Relaxed crystal structures

Gd2Ru2In (Immm), relaxed in r2SCAN:
{"group": "Immm", "cell": {"a": 4.44, "b": 5.802, "c": 8.439}, "sites": [["Gd", "4i", 0, 0, 0.2916], ["Ru", "4g", 0, 0.29, 0], ["In", "2b", 0, 0.5, 0.5]]}

Gd2Ru2In (P4/mbm), relaxed in r2SCAN:
{"group": "P4/mbm", "cell": {"a": 7.087, "c": 4.293}, "sites": [["Gd", "4h", 0.1799, 0.6799, 0.5], ["Ru", "4g", 0.3777, 0.8777, 0], ["In", "2a", 0, 0, 0]]}

Ru2CrSn (Fm-3m), relaxed in r2SCAN:
{"group": "Fm-3m", "cell": {"a": 6.189}, "sites": [["Ru", "8c", 0.25, 0.25, 0.25], ["Cr", "4a", 0, 0, 0], ["Sn", "4b", 0.5, 0.5, 0.5]]}

MnRu4Ga3 (I4/mmm), relaxed in r2SCAN:
{"group": "I4/mmm", "cell": {"a": 4.226, "c": 11.978}, "sites": [["Mn", "2a", 0, 0, 0], ["Ru", "8g", 0, 0.5, 0.1249], ["Ga", "2b", 0, 0, 0.5], ["Ga", "4e", 0, 0, 0.2496]]}

MnRu4Ga3 (I4/mmm), relaxed in OFR2:
{"group": "I4/mmm", "cell": {"a": 4.205, "c": 11.925}, "sites": [["Mn", "2a", 0, 0, 0], ["Ru", "8g", 0, 0.5, 0.1243], ["Ga", "2b", 0, 0, 0.5], ["Ga", "4e", 0, 0, 0.2495]]}

Pu4Ru7Ge6 (Im-3m), relaxed in r2SCAN:
{"group": "Im-3m", "cell": {"a": 8.348}, "sites": [["Pu", "8c", 0.25, 0.25, 0.25], ["Ru", "2a", 0, 0, 0], ["Ru", "12d", 0.25, 0, 0.5], ["Ge", "12e", 0.3141, 0, 0]]}
